Relaxed crystal structures

BaI2·2H2O (C2/c), relaxed in r2SCAN+rVV10:
{"group": "C2/c", "cell": {"a": 11.062, "b": 7.539, "c": 8.574, "beta": 112.94}, "sites": [["Ba", "4e", 0, 0.0948, 0.25], ["O", "8f", 0.0066, 0.2202, 0.9434], ["H", "8f", 0.0683, 0.2953, 0.6217], ["H", "8f", 0.0828, 0.2936, 0.9561], ["I", "8f", 0.211, 0.4795, 0.3488]]}

Ba(OH)2·H2O (Cm), relaxed in r2SCAN+rVV10:
{"group": "Cm", "cell": {"a": 8.399, "b": 4.034, "c": 5.832, "beta": 120.77}, "sites": [["Ba", "2a", 0, 0, 0], ["O", "2a", 0.2291, 0.5, 0.0945], ["O", "2a", 0.287, 0, 0.6162], ["O", "2a", 0.053, 0.5, 0.4497], ["H", "2a", 0.2978, 0.5, 0.287], ["H", "2a", 0.3696, 0, 0.5442], ["H", "4b", 0.1401, 0.3058, 0.5177]]}

Ba(OH)2 (Imm2), relaxed in r2SCAN+rVV10:
{"group": "Imm2", "cell": {"a": 4.81, "b": 6.679, "c": 4.198}, "sites": [["Ba", "2a", 0, 0, 0], ["O", "4d", 0, 0.2615, 0.5008], ["H", "4d", 0, 0.3379, 0.6957]]}

Ba(OH)2·H2O (Cm), relaxed in r2SCAN+rVV10:
{"group": "Cm", "cell": {"a": 10.81, "b": 3.854, "c": 3.983, "beta": 105.38}, "sites": [["Ba", "2a", 0, 0, 0], ["O", "2a", 0.0557, 0.5, 0.5617], ["O", "2a", 0.8093, 0.5, 0.9849], ["O", "2a", 0.7987, 0, 0.3972], ["H", "2a", 0.1472, 0.5, 0.5817], ["H", "2a", 0.755, 0.5, 0.7506], ["H", "4b", 0.7925, 0.205, 0.235]]}

Ba(OH)2·H2O (Cmc21), relaxed in r2SCAN+rVV10:
{"group": "Cmc2_1", "cell": {"a": 3.877, "b": 12.063, "c": 6.929}, "sites": [["Ba", "4a", 0, 0.9224, 0], ["O", "4a", 0.5, 0.0419, 0.7805], ["O", "4a", 0.5, 0.7843, 0.7922], ["O", "4a", 0, 0.8592, 0.596], ["H", "4a", 0.5, 0.1106, 0.8521], ["H", "4a", 0.5, 0.721, 0.8796], ["H", "8b", 0.2053, 0.8233, 0.663]]}

Ba(OH)2·H2O (Pmc21), relaxed in r2SCAN+rVV10:
{"group": "Pmc2_1", "cell": {"a": 3.858, "b": 5.581, "c": 7.66}, "sites": [["Ba", "2a", 0, 0.912, 0], ["O", "2b", 0.5, 0.0945, 0.7668], ["O", "2b", 0.5, 0.6057, 0.8803], ["O", "2a", 0, 0.6062, 0.6507], ["H", "2b", 0.5, 0.2674, 0.7789], ["H", "2b", 0.5, 0.4768, 0.9638], ["H", "4c", 0.2026, 0.5908, 0.7328]]}

Ba(OH)2·H2O (Pm), relaxed in PBEsol:
{"group": "Pm", "cell": {"a": 3.918, "b": 3.847, "c": 5.616, "beta": 105.73}, "sites": [["Ba", "1a", 0, 0, 0], ["O", "1b", 0.5333, 0.5, 0.1022], ["O", "1b", 0.7593, 0.5, 0.649], ["O", "1a", 0.3032, 0, 0.5371], ["H", "1b", 0.5835, 0.5, 0.2834], ["H", "1b", 0.9496, 0.5, 0.5677], ["H", "2c", 0.4763, 0.2057, 0.5651]]}
